Relaxed structures: P6/mmm YSi2(11-20) on Pnma MoGe2(001)

3 cells of YSi2(11-20) on 4 of MoGe2(001), with [1-100] along [1-10]; the film is strained by +4.6% and −0.5% in the plane and −2.4% along its normal. The learned potential PET-MAD placed the film on the substrate, for up to three pairs of terminations. DFT then relaxed up to 6 Å on each side of the interface, with the rest of the substrate held and the rest of the film rigid, and the same atoms of each slab alone.

The interface (48 Ge, 24 Mo, 36 Si and 18 Y atoms), relaxed in r2SCAN+rVV10:
126
Lattice="3.4513 6.3339 0 -10.3538 6.3339 0 0 0 38.4" pbc="T T F"
Ge -6.032 5.465 7.26
Ge -2.581 5.465 7.26
Ge 0.87 5.465 7.26
Ge -6.032 11.799 7.26
Ge -0.854 0.849 8.013
Ge -7.757 7.183 8.013
Ge -4.306 7.183 8.013
Ge -0.854 7.183 8.013
Ge -2.587 2.874 9.05
Ge 0.864 2.874 9.05
Ge -6.039 9.208 9.05
Ge -2.587 9.208 9.05
Mo -7.764 4.802 9.271
Mo -4.312 4.802 9.271
Mo -0.861 4.802 9.271
Mo 2.59 4.802 9.271
Mo -0.861 1.595 10.561
Mo -7.764 7.928 10.561
Mo -4.312 7.928 10.561
Mo -0.861 7.928 10.561
Ge -9.488 5.929 10.892
Ge -6.037 5.929 10.892
Ge -2.585 5.929 10.892
Ge 0.866 5.929 10.892
Ge -4.312 4.038 11.709
Ge -0.861 4.038 11.709
Ge -7.764 10.371 11.709
Ge -4.312 10.371 11.709
Ge -2.587 2.313 12.402
Ge 0.864 2.313 12.402
Ge -6.038 8.647 12.402
Ge -2.587 8.647 12.402
Ge -7.765 6.735 13.185
Ge -4.314 6.735 13.185
Ge -0.863 6.735 13.185
Ge 2.588 6.735 13.185
Mo -6.04 4.752 13.526
Mo -2.588 4.752 13.526
Mo 0.863 4.752 13.526
Mo -6.04 11.085 13.526
Mo 0.853 1.587 14.841
Mo -6.028 7.926 14.876
Mo -2.584 7.913 14.898
Mo 0.855 7.915 14.886
Ge -4.305 3.555 15.228
Ge -0.884 3.573 15.191
Ge -7.758 9.912 15.164
Ge -4.304 9.908 15.201
Ge -6.007 5.46 15.972
Ge -2.596 5.457 16.023
Ge 0.853 5.468 16.004
Ge -6.063 11.819 15.981
Ge -7.762 7.181 16.629
Ge -0.879 0.854 16.696
Ge -4.309 7.231 16.721
Ge -0.857 7.192 16.739
Ge 0.886 2.73 17.29
Ge -6.066 9.149 17.411
Ge -2.562 9.084 17.515
Ge -2.556 2.727 17.597
Mo -4.336 4.719 17.828
Mo 2.555 4.763 17.815
Mo -4.32 11.072 17.762
Mo -0.844 4.722 17.854
Ge -6.073 6.158 18.946
Mo -0.734 1.651 19.121
Mo -7.721 8.049 19.064
Ge -2.649 6.009 19.243
Mo -0.905 7.908 19.25
Mo -4.322 8.106 19.198
Ge -9.423 5.959 19.427
Ge 0.891 6.062 19.469
Si 0.888 3.645 19.636
Si -4.223 10.457 20.283
Si -4.853 3.316 20.899
Si -6.19 9.035 20.872
Y -1.855 3.846 21.136
Si -2.625 7.522 21.139
Si 2.164 7.111 21.407
Y -5.376 6.082 21.553
Y -8.936 8.069 21.665
Si 0.438 4.156 22.965
Si -4.146 3.957 23.107
Si -2.972 6.066 23.092
Y -3.661 9.394 23.139
Si -7.728 6.054 23.222
Y -0.233 7.216 23.171
Si -6.489 8.217 23.159
Si -0.828 2.073 23.304
Y -7.091 11.338 23.256
Si 0.912 5.051 25.123
Si -2.55 7.188 25.137
Si -1.361 9.245 25.124
Y -1.931 4.047 25.221
Y -5.361 6.073 25.198
Si 2.071 7.107 25.161
Y -8.816 8.246 25.247
Si -5.925 9.269 25.158
Si -4.831 11.347 25.192
Si -0.796 1.904 27.134
Si 0.37 3.94 27.137
Si -4.248 4.015 27.134
Si -7.699 6.127 27.134
Si -3.081 6.051 27.137
Y -0.216 7.151 27.133
Si -6.532 8.162 27.137
Y -3.667 9.263 27.133
Y -7.118 11.374 27.133
Si -1.344 0.826 29.119
Si -4.795 2.938 29.119
Si -8.247 5.049 29.119
Si 0.91 5.029 29.123
Si -2.541 7.14 29.123
Si -5.992 9.251 29.123
Y -1.938 3.98 29.173
Y -5.389 6.091 29.173
Y -8.841 8.203 29.173
Y -0.219 7.155 30.913
Y -3.67 9.266 30.913
Y -7.122 11.377 30.913
Si -0.82 1.826 31.18
Si -4.271 3.938 31.18
Si 0.39 4.025 31.183
Si -7.723 6.049 31.18
Si -3.061 6.137 31.183
Si -6.512 8.248 31.183

The strained slab of P6/mmm YSi2(11-20) alone (36 Si and 18 Y atoms), relaxed in r2SCAN+rVV10:
54
Lattice="3.4513 6.3339 0 -10.3538 6.3339 0 0 0 24" pbc="T T F"
Si -1.326 0.858 6.975
Si -4.777 2.969 6.975
Si 0.902 5.039 6.975
Si -8.228 5.08 6.975
Si -2.549 7.151 6.975
Si -6.001 9.262 6.975
Y -1.938 4.002 7.202
Y -5.389 6.114 7.201
Y -8.84 8.225 7.201
Si -0.786 1.882 9.017
Si -4.238 3.994 9.017
Si 0.363 4.011 9.015
Si -7.688 6.104 9.017
Si -3.088 6.122 9.015
Y -0.213 7.169 8.992
Si -6.54 8.234 9.015
Y -3.664 9.28 8.992
Y -7.115 11.392 8.992
Y -1.937 4 11.023
Si 0.938 5.078 11.017
Y -5.388 6.11 11.023
Si 2.083 7.144 11.014
Si -2.513 7.189 11.017
Y -8.839 8.223 11.023
Si -5.964 9.3 11.017
Si -1.368 9.255 11.014
Si -4.819 11.366 11.014
Si -0.794 1.923 12.977
Si -4.246 4.034 12.977
Si 0.372 3.959 12.981
Si -7.697 6.145 12.977
Si -3.079 6.07 12.981
Y -0.214 7.17 12.977
Si -6.53 8.181 12.981
Y -3.665 9.281 12.977
Y -7.117 11.393 12.977
Si -1.342 0.845 14.963
Si -4.793 2.956 14.963
Y -1.936 3.999 15.017
Si 0.912 5.048 14.967
Si -8.245 5.068 14.963
Y -5.387 6.11 15.017
Si -2.539 7.159 14.967
Y -8.839 8.221 15.017
Si -5.99 9.27 14.967
Y -0.217 7.174 16.757
Y -3.668 9.285 16.757
Y -7.12 11.396 16.757
Si -0.818 1.845 17.024
Si -4.269 3.956 17.024
Si 0.392 4.044 17.027
Si -7.721 6.068 17.024
Si -3.059 6.155 17.027
Si -6.51 8.267 17.027

The interface (48 Ge, 24 Mo, 36 Si and 18 Y atoms), relaxed in r2SCAN+rVV10:
126
Lattice="3.4513 6.3339 0 -10.3538 6.3339 0 0 0 38.4" pbc="T T F"
Ge -2.586 2.786 7.334
Ge 0.866 2.786 7.334
Ge -6.037 9.12 7.334
Ge -2.586 9.12 7.334
Mo -4.313 4.567 7.504
Mo -0.862 4.567 7.504
Mo -7.764 10.901 7.504
Mo -4.313 10.901 7.504
Ge -9.488 6.027 8.694
Ge -6.037 6.027 8.694
Ge -2.585 6.027 8.694
Ge 0.866 6.027 8.694
Mo -0.863 1.639 8.857
Mo -7.766 7.973 8.857
Mo -4.314 7.973 8.857
Mo -0.863 7.973 8.857
Ge -4.313 4.159 9.959
Ge -0.862 4.159 9.959
Ge -7.764 10.493 9.959
Ge -4.313 10.493 9.959
Ge -2.588 2.371 10.68
Ge 0.863 2.371 10.68
Ge -6.039 8.705 10.68
Ge -2.588 8.705 10.68
Ge -7.766 6.767 11.399
Ge -4.314 6.767 11.399
Ge -0.863 6.767 11.399
Ge 2.588 6.767 11.399
Mo -6.04 4.759 11.844
Mo -2.589 4.759 11.844
Mo 0.862 4.759 11.844
Mo -6.04 11.093 11.844
Mo -2.588 1.585 13.154
Mo 0.863 1.585 13.154
Mo -6.04 7.919 13.154
Mo -2.588 7.918 13.154
Ge -4.314 3.568 13.495
Ge -0.863 3.568 13.495
Ge -7.765 9.902 13.495
Ge -4.314 9.902 13.495
Ge -6.042 5.479 14.271
Ge -2.591 5.471 14.291
Ge 0.855 5.481 14.286
Ge -6.046 11.811 14.278
Ge -0.862 0.871 14.978
Ge -7.761 7.195 14.966
Ge -4.316 7.186 14.954
Ge -0.871 7.198 14.968
Ge -2.594 2.769 15.731
Ge 0.872 2.757 15.734
Ge -6.02 9.074 15.726
Ge -2.593 9.079 15.732
Mo -4.34 4.727 16.109
Mo 2.567 4.735 16.122
Mo -4.309 11.071 16.088
Mo -0.875 4.753 16.154
Mo -0.795 1.684 17.439
Mo -7.745 7.96 17.442
Mo -4.288 7.963 17.367
Mo -0.918 7.995 17.428
Ge 0.877 6.158 17.479
Ge -9.486 5.87 17.581
Ge -6.035 6.04 17.603
Ge -2.666 5.95 17.665
Ge -4.13 10.272 18.548
Ge 2.003 3.846 18.574
Ge -4.588 3.937 18.636
Ge -0.627 4.05 18.648
Ge -2.573 2.459 19.194
Ge -6.048 8.89 19.235
Ge -9.409 7.412 19.392
Ge -2.004 7.263 19.701
Si -6.331 4.05 20.687
Si -0.478 5.69 20.903
Si -4.078 8.083 20.861
Si -7.534 10.236 20.915
Y -3.466 4.891 21.166
Y -6.989 6.96 21.189
Si -6.303 12.191 21.195
Y -0.147 2.791 21.323
Si 0.474 7.921 21.335
Si -5.811 4.885 22.968
Si -4.624 7.032 22.952
Si -8.074 9.134 22.967
Si -2.343 2.954 23.135
Si -1.223 5.027 23.065
Y 1.68 5.904 23.146
Y -1.783 8.171 23.129
Y -5.174 10.186 23.15
Si -9.291 7.046 23.155
Si -4.078 8.085 25.029
Si -7.51 10.132 25.017
Si -2.903 10.198 25.043
Y -0.038 2.85 25.088
Y -3.504 4.973 25.101
Si -0.614 6.043 25.08
Y -6.931 6.978 25.069
Si 0.533 8.095 25.054
Si -6.395 12.214 25.101
Si -2.346 2.862 27.026
Si -1.18 4.898 27.029
Si -5.798 4.973 27.026
Y 1.685 5.998 27.026
Si -4.631 7.009 27.029
Si -9.249 7.084 27.026
Y -1.766 8.109 27.026
Si -8.082 9.12 27.029
Y -5.217 10.22 27.026
Si -2.894 1.784 29.012
Si -6.346 3.895 29.012
Si -9.797 6.006 29.012
Si -0.64 5.986 29.015
Si -4.091 8.098 29.015
Si -7.542 10.209 29.015
Y -0.037 2.826 29.065
Y -3.488 4.938 29.065
Y -6.939 7.049 29.065
Y 1.682 6.001 30.806
Y -1.769 8.113 30.806
Y -5.22 10.224 30.806
Si -2.37 2.784 31.073
Si -5.821 4.895 31.073
Si -1.16 4.983 31.076
Si -9.273 7.006 31.073
Si -4.611 7.094 31.076
Si -8.062 9.206 31.076
